Relaxed structures from a DFT study of these cases:
- an In vacancy near the interface of amorphous HfO2 on amorphous In3GaZn2O8
- an In vacancy with added H near the interface of amorphous HfO2 on amorphous In3GaZn2O8

They can include metastable forms and reference structures, such as a clean host or a free molecule. Learned potentials proposed many of the starting structures, and made any amorphous part.

A periodic cell (Ga10Hf40In29O160Zn20, charge -1), relaxed in r2SCAN:
259
Lattice="11 0 0 0 11 0 0 0 26.6804" pbc="T T T"
O 4.354 5.721 0.323
In 1.723 9.227 0.254
O 5.059 0.015 0.506
O 3.474 8.242 0.717
Ga 0.841 4.068 0.754
O 10.514 5.381 0.926
In 9.625 1.812 0.98
Zn 5.087 1.875 1.095
O 0.402 7.776 1.136
O 7.014 5.266 1.437
Zn 6.902 7.343 1.397
O 7.399 9.648 1.48
O 8.845 7.323 1.564
In 9.591 9.376 1.805
In 1.911 0.947 1.921
O 0.596 2.592 1.928
In 4.883 9.492 1.929
O 0.684 10.222 1.875
O 1.943 5.042 1.991
In 3.658 6.492 2.098
Zn 7.217 0.402 2.298
O 3.576 2.167 2.417
In 8.899 5.249 2.358
Ga 0.737 6.448 2.421
O 9.216 0.389 2.526
Zn 5.954 4.095 2.502
O 6.434 2.25 2.55
O 9.143 3.174 2.777
O 5.397 7.598 2.751
O 3.137 10.411 2.868
Zn 3.033 3.794 3.324
O 2.125 7.35 3.285
O 4.604 5.018 3.459
O 5.779 10.681 3.55
In 1.519 9.266 3.646
O 10.515 5.927 3.683
Zn 4.233 0.836 3.821
O 10.237 9.057 3.879
Zn 7.776 2.374 4.027
In 0.013 3.339 3.999
O 7.902 5.626 4.224
O 0.639 1.244 4.293
In 9.926 0.059 4.596
In 5.76 6.584 4.639
In 9.264 7.355 4.745
O 1.865 3.982 4.815
O 8.003 0.645 5.044
O 7.29 8.072 4.977
In 6.615 9.936 5.343
O 3.486 1.357 5.464
O 9.79 3.632 5.622
O 7.058 3.047 5.725
O 3.809 6.934 5.673
O 1.859 9.468 5.659
Ga 8.084 4.612 5.82
In 1.525 1.054 6.214
In 2.611 5.278 6.278
O 6.29 5.433 6.268
O 4.705 9.717 6.35
Ga 3.292 8.51 6.458
O 10.008 7.949 6.597
O 10.664 10.949 6.599
Ga 4.242 0.443 6.891
Zn 5.48 3.639 6.95
In 7.559 1.415 7.1
Zn 0.497 9.116 7.141
O 7.264 10.351 7.284
O 8.866 5.36 7.351
O 5.485 1.646 7.458
O 1.021 5.51 7.559
In 10.553 3.968 7.663
O 3.817 4.353 7.654
O 2.708 0.306 7.876
O 0.844 2.264 7.867
Zn 6.377 6.215 7.983
Ga 9.222 7.047 7.959
O 2.336 8.277 8.039
O 9.081 2.356 8.089
In 10.318 0.625 8.58
O 4.99 7.359 8.743
O 6.376 4.318 8.8
O 7.636 7.484 8.805
Zn 1.422 6.751 8.986
In 6.724 9.426 9.042
O 0.421 9.782 9.079
Zn 2.134 2.087 9.294
O 10.411 7.153 9.391
Zn 5.341 1.279 9.486
In 2.66 9.862 9.528
O 4.818 10.402 9.61
O 7.194 1.495 9.683
In 4.462 4.551 9.677
O 8.799 10.119 9.671
In 8.016 3.499 9.791
O 10.017 4.338 9.787
O 3.992 2.541 9.879
O 4.955 6.614 10.039
Ga 10.13 8.913 10.219
O 10.332 1.205 10.541
O 2.236 0.627 10.657
Ga 9.755 5.968 10.859
O 1.745 6.766 10.858
O 1.643 3.195 11.051
In 6.862 7.083 11.122
O 6.479 9.11 11.139
In 8.338 0.652 11.188
O 7.946 5.306 11.194
O 9.02 7.72 11.39
In 10.623 3.043 11.626
O 3.192 9.266 11.588
Ga 4.924 10.01 11.628
Zn 0.701 0.293 11.746
O 8.511 2.751 11.812
In 3.494 1.979 11.888
O 4.022 4.303 11.909
O 0.007 9.458 11.874
In 1.98 5.023 11.986
O 5.353 0.841 12.187
O 10.739 5.202 12.249
In 1.646 8.158 12.573
O 5.579 6.778 12.748
Zn 8.052 4.262 12.955
O 8.122 10.709 12.99
O 10.874 1.435 13.11
Ga 4.965 5.163 13.24
In 9.3 8.83 13.166
O 2.647 1.061 13.567
O 2.293 6.399 13.572
O 6.323 4.01 13.715
O 5.141 9.819 13.659
O 10.833 7.529 13.841
O 1.216 3.892 13.884
Zn 5.946 8.069 14.102
Hf 6.339 0.38 14.178
O 7.837 7.993 14.29
Zn 3.305 10.365 14.308
O 9.183 4.739 14.45
Hf 0.108 5.642 14.407
Zn 9.758 0.745 14.625
Hf 1.186 2.055 14.658
O 2.267 8.738 14.722
O 4.341 5.271 15.008
O 5.223 1.895 15.072
O 8.059 0.451 15.357
Hf 3.129 6.946 15.425
O 0.448 10.937 15.366
Zn 8.355 6.702 15.544
O 10.396 2.456 15.601
Hf 5.835 3.885 15.716
O 4.901 7.949 15.733
O 1.556 5.783 16.015
O 2.45 2.389 16.218
O 5.854 10.733 16.164
O 6.99 5.434 16.345
O 10.073 5.989 16.291
O 3.096 10.745 16.284
O 7.508 2.807 16.363
Hf 9.256 3.906 16.404
Hf 1.357 9.731 16.615
Hf 4.345 1.21 16.823
O 7.626 7.895 17.106
Hf 5.816 8.927 17.224
Hf 7.789 0.917 17.289
O 4.694 3.384 17.308
O 2.507 7.821 17.363
O 10.807 8.302 17.387
O 0.103 4.071 17.621
O 9.472 10.667 17.64
Hf 0.646 6.435 17.72
Hf 1.988 3.317 17.901
O 8.618 4.637 18.221
O 5.946 1.268 18.3
O 9.229 2.044 18.268
Hf 7.082 6.015 18.324
Hf 9.035 8.798 18.332
O 5.291 7.379 18.456
O 4.485 9.899 18.544
O 7.231 10.026 18.537
O 1.287 10.658 18.459
O 3.357 1.897 18.665
O 2.183 5.142 18.784
O 0.889 2.115 19.132
Hf 10.479 0.536 19.217
O 5.968 4.811 19.328
Hf 3.569 8.136 19.332
Hf 5.229 2.997 19.41
Hf 10.028 3.645 19.436
O 10.668 5.838 19.534
O 8.348 7.166 19.503
O 1.443 7.686 19.755
O 9.998 9.475 20.004
Hf 5.917 10.713 20.043
Hf 2.497 0.652 20.054
O 6.805 2.418 20.501
O 4.506 1.033 20.717
O 9.816 1.907 20.717
O 8.703 4.476 20.748
Hf 1.512 5.749 20.668
O 3.603 6.604 20.683
O 2.716 9.678 20.723
O 5.119 9.065 20.944
O 0.643 0.16 21
O 4.281 3.687 21.129
O 0.467 3.964 21.062
Hf 9.285 6.324 21.145
Hf 0.696 9.057 21.194
O 7.351 10.681 21.401
O 2.294 1.905 21.7
O 0.085 6.958 21.913
Hf 7.468 3.457 21.99
Hf 0.314 2.116 22.07
O 8.027 7.604 22.1
Hf 4.395 5.483 22.199
O 6.408 5.192 22.381
Hf 4.136 2.138 22.628
O 2.256 5.61 22.557
Hf 3.908 9.12 22.571
Hf 8.201 9.519 22.667
O 1.957 8.545 22.824
O 10.216 9.393 22.805
O 4.184 0.021 23.109
O 8.853 5.357 23.1
O 6.175 2.342 23.261
O 8.878 2.596 23.284
O 4.798 7.352 23.286
O 4.037 4.045 23.619
O 0.606 0.65 23.728
O 0.421 3.225 23.817
Hf 7.259 6.576 23.804
Hf 1.342 6.852 23.827
O 7.269 8.638 24.274
O 8.61 10.908 24.266
O 3.205 1.832 24.549
Hf 9.72 4.188 24.545
Hf 7.517 1.698 24.685
Hf 10.502 10.238 24.695
O 6.133 0.172 24.918
O 10.929 5.887 24.919
O 3.743 9.191 24.861
O 5.761 5.774 25.001
O 2.797 6.291 25.064
Hf 4.125 0.114 25.245
O 0.575 8.486 25.244
Hf 1.164 1.887 25.262
O 8.047 3.497 25.505
O 8.397 6.265 25.504
Hf 3.866 4.293 25.589
Hf 4.484 7.366 25.575
Hf 7.281 9.883 26.078
O 10.835 0.566 26.203
O 10.601 3.115 26.216
O 9.287 9.143 26.23
O 5.302 3.119 26.338
O 2.176 3.49 26.292
Zn 6.756 4.67 26.312
Hf 10.026 7.098 26.365
O 2.379 0.293 26.491
O 6.031 8.282 26.567
O 7.928 0.95 26.652

A periodic cell (Ga10Hf40In29O160Zn20, charge -1, net moment 2 μB), relaxed in r2SCAN:
259
Lattice="11 0 0 0 11 0 0 0 26.6804" pbc="T T T"
O 4.34 5.744 0.329
In 1.712 9.251 0.25
O 5.042 0.028 0.515
Ga 0.83 4.086 0.744
O 3.459 8.264 0.725
O 10.497 5.398 0.923
In 9.616 1.84 0.959
Zn 5.045 1.891 1.085
O 0.388 7.795 1.13
O 6.995 5.298 1.426
Zn 6.887 7.384 1.41
O 7.394 9.66 1.469
O 8.833 7.342 1.583
In 9.581 9.399 1.787
O 0.564 2.618 1.917
In 4.854 9.512 1.946
O 0.669 10.237 1.874
In 1.874 0.968 1.952
O 1.929 5.059 1.98
In 3.642 6.512 2.107
Zn 7.192 0.433 2.245
In 8.867 5.263 2.349
O 3.55 2.178 2.417
Ga 0.713 6.456 2.404
O 9.199 0.417 2.493
O 6.408 2.284 2.518
Zn 5.91 4.127 2.458
O 9.118 3.198 2.79
O 5.375 7.614 2.753
O 3.108 10.424 2.903
Zn 3.009 3.808 3.313
O 2.094 7.352 3.287
O 4.586 5.028 3.469
O 5.769 10.719 3.529
In 1.493 9.267 3.65
O 10.486 5.931 3.669
Zn 4.219 0.857 3.825
O 10.223 9.097 3.87
Zn 7.714 2.417 3.998
In 10.97 3.392 4.002
O 7.864 5.627 4.243
O 0.646 1.293 4.268
In 9.91 0.127 4.53
In 5.753 6.591 4.662
In 9.219 7.383 4.674
O 1.827 3.99 4.791
O 7.263 8.109 4.888
O 7.975 0.689 5
In 6.609 9.959 5.328
O 3.473 1.396 5.465
O 3.814 6.942 5.633
O 7.014 3.09 5.711
O 9.769 3.688 5.66
O 1.803 9.385 5.687
Ga 8.061 4.646 5.861
In 1.506 1.15 6.22
In 2.577 5.31 6.231
O 4.692 9.749 6.277
O 6.294 5.508 6.363
Ga 3.298 8.515 6.437
O 10.617 0.049 6.527
O 9.902 7.958 6.543
Ga 4.212 0.445 6.879
Zn 5.428 3.583 6.869
In 7.568 1.427 7.036
Zn 0.336 9.185 6.989
O 7.333 10.36 7.26
O 5.503 1.59 7.462
O 3.788 4.274 7.506
O 8.774 5.345 7.457
O 0.959 5.607 7.455
In 10.552 4.011 7.692
O 2.685 0.289 7.861
O 0.828 2.287 7.899
Ga 9.138 7.086 7.931
O 9.04 2.356 8.101
O 2.68 8.144 8.117
Zn 6.423 6.019 8.169
In 10.3 0.62 8.569
O 7.51 7.569 8.701
O 6.299 4.103 8.807
O 0.433 9.793 8.863
Zn 1.465 6.759 9
In 6.943 9.625 9.142
Zn 2.107 1.96 9.336
O 10.4 7.063 9.29
Zn 5.332 1.215 9.49
In 2.612 9.746 9.525
In 4.193 4.509 9.607
O 7.214 1.272 9.714
O 5.37 6.281 9.739
O 8.976 10.067 9.725
O 4.809 10.291 9.69
In 8.002 3.394 9.801
O 10.016 4.275 9.799
O 3.968 2.455 9.862
O 2.45 5.56 10.112
Ga 10.429 8.837 10.229
O 10.4 1.234 10.522
O 1.407 8.047 10.582
O 2.272 0.474 10.664
Ga 9.762 5.939 10.801
In 6.881 7.058 11.12
In 8.483 0.606 11.241
O 1.663 3.002 11.163
O 7.975 5.281 11.17
O 6.556 9.096 11.178
O 9.112 7.694 11.317
In 10.629 3.067 11.628
Ga 5.007 10.017 11.694
Zn 0.764 0.375 11.819
O 8.508 2.724 11.796
In 3.556 1.931 11.916
O 4.065 4.114 12.02
O 10.923 9.621 11.977
In 2.066 4.89 12.05
O 5.404 0.838 12.232
O 10.871 5.274 12.158
O 3.301 9.443 12.175
O 5.476 6.768 12.654
In 1.574 8.304 12.717
Zn 8.091 4.264 12.94
O 8.156 10.707 13.034
O 10.842 1.487 13.136
In 9.237 8.807 13.111
Ga 5.008 5.117 13.217
O 2.269 6.441 13.482
O 2.633 1.062 13.57
O 6.402 4.046 13.753
O 5.345 9.823 13.765
O 1.224 3.909 13.906
O 10.802 7.571 13.85
O 7.815 7.776 14.124
Zn 5.93 7.989 14.076
Hf 6.401 0.422 14.214
Zn 3.361 10.296 14.151
O 9.277 4.681 14.399
Hf 0.128 5.67 14.379
Zn 9.795 0.729 14.657
Hf 1.211 2.054 14.672
O 2.241 8.713 14.808
O 4.35 5.272 14.978
O 5.224 1.926 15.088
O 8.109 0.436 15.393
Hf 3.148 6.937 15.414
O 0.493 10.95 15.365
O 10.431 2.437 15.647
Zn 8.373 6.721 15.558
Hf 5.847 3.897 15.733
O 4.914 7.943 15.733
O 1.562 5.806 15.984
O 2.469 2.398 16.228
O 3.155 10.738 16.214
O 5.914 10.797 16.227
O 6.997 5.455 16.346
O 10.081 5.994 16.263
O 7.528 2.816 16.358
Hf 9.292 3.904 16.391
Hf 1.419 9.748 16.598
Hf 4.355 1.214 16.823
O 7.655 7.943 17.058
Hf 5.83 8.953 17.212
Hf 7.797 0.927 17.308
O 4.7 3.414 17.327
O 2.551 7.795 17.38
O 10.837 8.31 17.381
O 0.126 4.097 17.619
O 9.492 10.685 17.649
Hf 0.663 6.444 17.71
Hf 2.011 3.329 17.909
O 8.639 4.652 18.204
O 5.959 1.292 18.328
O 9.244 2.062 18.278
Hf 7.095 6.029 18.32
Hf 9.063 8.815 18.32
O 5.332 7.407 18.461
O 4.492 9.915 18.541
O 7.247 10.031 18.549
O 1.327 10.679 18.456
O 3.373 1.905 18.669
O 2.197 5.159 18.781
O 0.905 2.134 19.134
Hf 10.504 0.554 19.215
O 5.994 4.828 19.333
Hf 3.587 8.143 19.325
Hf 5.242 3.014 19.417
Hf 10.038 3.663 19.431
O 10.679 5.86 19.528
O 8.362 7.187 19.485
O 1.457 7.703 19.758
O 10.019 9.487 19.998
Hf 5.932 10.728 20.044
Hf 2.518 0.658 20.055
O 6.818 2.446 20.513
O 4.522 1.047 20.727
O 9.835 1.921 20.717
O 8.713 4.497 20.742
Hf 1.52 5.767 20.662
O 3.617 6.615 20.678
O 2.735 9.684 20.725
O 0.662 0.172 20.998
O 5.139 9.084 20.954
O 4.287 3.704 21.132
O 0.478 3.984 21.057
Hf 9.29 6.347 21.135
Hf 0.709 9.071 21.189
O 7.368 10.713 21.4
O 2.307 1.921 21.698
O 0.087 6.975 21.912
Hf 7.476 3.487 21.995
Hf 0.331 2.134 22.064
O 8.026 7.621 22.091
Hf 4.394 5.498 22.202
O 6.405 5.214 22.381
Hf 4.142 2.153 22.631
O 2.258 5.632 22.555
Hf 3.916 9.137 22.569
Hf 8.204 9.537 22.657
O 1.961 8.561 22.825
O 10.216 9.411 22.8
O 4.185 0.035 23.115
O 8.845 5.373 23.097
O 6.178 2.366 23.265
O 8.878 2.613 23.287
O 4.801 7.37 23.29
O 4.032 4.058 23.621
O 0.609 0.665 23.726
O 0.424 3.242 23.812
Hf 7.248 6.598 23.797
Hf 1.338 6.872 23.823
O 7.264 8.659 24.263
O 8.604 10.923 24.265
Hf 9.72 4.2 24.534
O 3.202 1.844 24.551
Hf 7.513 1.714 24.682
Hf 10.499 10.255 24.687
O 6.123 0.193 24.925
O 10.92 5.907 24.914
O 3.731 9.205 24.866
O 5.75 5.79 25
O 2.789 6.306 25.063
O 0.569 8.505 25.241
Hf 4.115 0.127 25.25
Hf 1.165 1.901 25.262
O 8.049 3.512 25.508
O 8.383 6.289 25.502
Hf 3.857 4.317 25.588
Hf 4.474 7.383 25.58
Hf 7.273 9.892 26.066
O 10.825 0.583 26.197
O 10.597 3.135 26.204
O 9.28 9.155 26.223
O 5.292 3.147 26.347
O 2.169 3.508 26.288
Zn 6.756 4.692 26.301
Hf 10.016 7.113 26.357
O 2.368 0.315 26.5
O 6.026 8.297 26.555
O 7.915 0.967 26.655

A periodic cell (Ga10Hf40In29O160Zn20, charge +2, net moment 1 μB), relaxed in r2SCAN:
259
Lattice="11 0 0 0 11 0 0 0 26.6804" pbc="T T T"
O 4.338 5.729 0.328
In 1.715 9.236 0.253
O 5.05 0.011 0.511
O 3.466 8.252 0.732
Ga 0.832 4.071 0.755
O 10.51 5.388 0.925
In 9.62 1.818 0.966
Zn 5.056 1.879 1.079
O 0.392 7.785 1.137
O 6.994 5.279 1.43
Zn 6.89 7.363 1.412
O 7.398 9.639 1.474
O 8.837 7.325 1.577
In 9.59 9.387 1.788
In 1.903 0.958 1.931
O 0.579 2.599 1.929
O 0.682 10.232 1.881
O 1.935 5.04 2.002
In 4.864 9.502 1.953
In 3.653 6.499 2.113
Zn 7.197 0.412 2.235
In 8.876 5.249 2.339
O 3.567 2.175 2.424
Ga 0.725 6.447 2.413
O 9.205 0.402 2.504
O 6.415 2.262 2.514
Zn 5.917 4.107 2.474
O 9.139 3.19 2.8
O 5.389 7.607 2.776
O 3.128 10.426 2.91
Zn 3.019 3.802 3.322
O 2.107 7.338 3.309
O 4.597 5.021 3.487
In 1.513 9.259 3.639
O 5.789 10.699 3.55
O 10.501 5.906 3.677
Zn 4.245 0.86 3.822
O 10.237 9.078 3.874
Zn 7.742 2.362 3.965
In 0 3.39 3.997
O 7.879 5.636 4.234
O 0.645 1.292 4.298
In 9.94 0.095 4.546
In 5.764 6.573 4.664
In 9.253 7.371 4.689
O 1.867 3.966 4.843
O 8.013 0.657 5.012
O 7.287 8.058 5.026
In 6.635 9.939 5.335
O 3.525 1.419 5.482
O 7.05 3.058 5.677
O 9.805 3.69 5.667
O 3.824 6.932 5.704
O 1.849 9.453 5.679
Ga 8.101 4.605 5.789
In 1.545 1.12 6.2
In 2.597 5.294 6.264
O 6.247 5.398 6.33
O 4.723 9.753 6.334
Ga 3.311 8.541 6.423
O 10.047 7.925 6.545
O 10.659 0.001 6.581
Zn 5.421 3.613 6.835
Ga 4.276 0.476 6.886
In 7.607 1.438 7.008
Zn 0.446 9.179 7.06
O 7.327 10.39 7.281
O 8.766 5.379 7.414
O 5.536 1.675 7.478
O 1.013 5.506 7.555
In 10.543 3.973 7.69
O 3.819 4.356 7.678
O 2.741 0.329 7.877
O 0.835 2.264 7.882
Ga 9.24 7.104 7.923
O 9.051 2.369 8.121
Zn 6.77 5.962 8.06
O 2.571 8.209 8.103
In 10.331 0.629 8.572
O 7.599 7.545 8.699
Zn 1.441 6.767 8.942
O 4.857 7.321 8.916
O 6.365 4.32 9.011
O 0.499 9.735 9.002
In 6.948 9.522 9.106
Zn 2.125 1.977 9.286
O 10.426 7.131 9.359
Zn 5.434 1.179 9.47
In 2.724 9.849 9.499
O 4.925 10.301 9.601
In 4.411 4.311 9.672
O 8.94 10.1 9.721
O 7.261 1.385 9.801
O 10.016 4.308 9.811
O 4.01 2.341 9.882
In 8.042 3.406 9.863
O 4.535 6.76 9.959
Ga 10.282 8.887 10.223
O 10.401 1.206 10.536
O 2.254 0.548 10.669
Ga 9.805 5.941 10.838
O 1.82 6.73 10.815
O 1.701 3.145 11.047
O 6.582 9.081 11.166
In 8.471 0.608 11.285
O 7.997 5.353 11.278
O 9.225 7.734 11.437
O 3.307 9.192 11.527
Ga 5.007 9.964 11.637
In 10.677 3.029 11.662
In 7.183 7.203 11.739
Zn 0.743 0.268 11.782
O 4.064 4.313 11.812
In 3.498 1.877 11.887
O 8.557 2.721 11.861
O 0.158 9.412 11.873
In 1.993 4.986 11.967
O 5.39 0.816 12.217
O 10.794 5.2 12.241
In 1.771 8.127 12.541
O 5.363 6.855 12.687
Zn 8.072 4.221 12.988
O 10.873 1.401 13.103
O 8.307 10.633 13.091
Ga 4.949 5.172 13.205
In 9.46 8.835 13.253
O 2.657 0.996 13.566
O 2.234 6.336 13.565
O 6.332 4.094 13.741
O 5.194 9.8 13.663
O 1.204 3.82 13.876
O 7.783 7.679 13.928
O 10.847 7.519 13.965
Hf 6.294 0.443 14.207
Zn 5.873 8.033 14.177
Zn 3.348 10.32 14.32
Hf 0.132 5.61 14.406
O 9.249 4.638 14.453
Zn 9.728 0.662 14.612
O 2.324 8.695 14.64
Hf 1.186 1.986 14.652
O 4.295 5.272 14.961
O 5.209 1.951 15.087
O 0.396 10.822 15.307
O 7.986 0.618 15.36
Hf 3.096 6.937 15.427
Zn 8.304 6.692 15.524
O 10.415 2.347 15.625
Hf 5.784 3.95 15.753
O 4.864 7.938 15.778
O 1.525 5.763 16.018
O 5.784 10.752 16.122
O 2.434 2.366 16.209
O 10.003 5.96 16.323
O 3.062 10.739 16.26
O 7.488 2.932 16.44
Hf 9.335 3.827 16.369
O 6.862 5.553 16.357
Hf 1.337 9.716 16.636
Hf 4.277 1.236 16.819
O 7.602 8.024 16.972
Hf 5.757 9.022 17.224
Hf 7.757 0.993 17.319
O 4.594 3.447 17.312
O 2.455 7.838 17.327
O 10.767 8.315 17.37
O 0.101 4.07 17.609
O 9.423 10.735 17.634
Hf 0.627 6.454 17.726
Hf 2.011 3.344 17.886
O 8.636 4.723 18.18
O 5.901 1.304 18.262
O 9.2 2.133 18.264
Hf 6.93 6.174 18.299
Hf 9.005 8.844 18.298
O 1.25 10.681 18.432
O 5.285 7.43 18.473
O 4.432 9.939 18.535
O 7.181 10.066 18.527
O 3.335 1.899 18.655
O 2.154 5.169 18.775
O 0.883 2.144 19.121
Hf 10.465 0.558 19.218
O 6.068 4.766 19.25
Hf 5.205 2.991 19.421
O 8.321 7.19 19.427
Hf 3.529 8.178 19.388
Hf 10.107 3.649 19.48
O 10.63 5.832 19.504
O 1.42 7.698 19.734
O 9.975 9.506 19.968
Hf 2.475 0.673 20.066
Hf 5.886 10.727 20.067
O 6.784 2.397 20.487
O 4.479 1.055 20.709
O 9.819 1.923 20.712
O 8.682 4.463 20.689
Hf 1.5 5.771 20.678
O 3.59 6.608 20.67
O 2.674 9.693 20.716
O 5.058 9.071 20.918
O 0.618 0.17 20.99
O 4.279 3.716 21.111
O 0.47 3.976 21.068
Hf 9.243 6.323 21.126
Hf 0.653 9.068 21.198
O 7.312 10.674 21.411
O 2.275 1.919 21.702
O 0.05 6.96 21.872
Hf 7.464 3.452 21.977
Hf 0.298 2.105 22.106
O 7.996 7.605 22.066
Hf 4.38 5.501 22.227
O 6.396 5.19 22.358
Hf 4.124 2.151 22.641
O 2.239 5.63 22.553
Hf 3.877 9.129 22.595
Hf 8.182 9.515 22.67
O 1.929 8.549 22.809
O 10.198 9.393 22.79
O 4.168 0.032 23.103
O 8.841 5.346 23.055
O 6.165 2.347 23.243
O 8.873 2.597 23.269
O 4.783 7.366 23.274
O 4.017 4.05 23.616
O 0.592 0.654 23.724
O 0.415 3.233 23.822
Hf 7.247 6.568 23.796
Hf 1.329 6.86 23.844
O 7.266 8.623 24.268
O 8.598 10.904 24.261
O 3.196 1.837 24.549
Hf 9.702 4.197 24.543
Hf 7.503 1.695 24.678
Hf 10.489 10.237 24.697
O 6.119 0.17 24.914
O 10.916 5.89 24.911
O 3.723 9.194 24.857
O 5.743 5.78 24.988
O 2.785 6.299 25.061
O 0.567 8.488 25.241
Hf 4.114 0.119 25.251
Hf 1.156 1.891 25.27
O 8.029 3.496 25.489
O 8.4 6.237 25.48
Hf 3.85 4.299 25.594
Hf 4.474 7.372 25.59
Hf 7.269 9.877 26.073
O 10.826 0.56 26.198
O 10.586 3.12 26.211
O 9.276 9.136 26.221
O 5.287 3.127 26.332
O 2.165 3.49 26.296
Zn 6.745 4.673 26.304
Hf 10.015 7.097 26.364
O 2.371 0.303 26.497
O 7.915 0.949 26.649
O 6.027 8.278 26.561
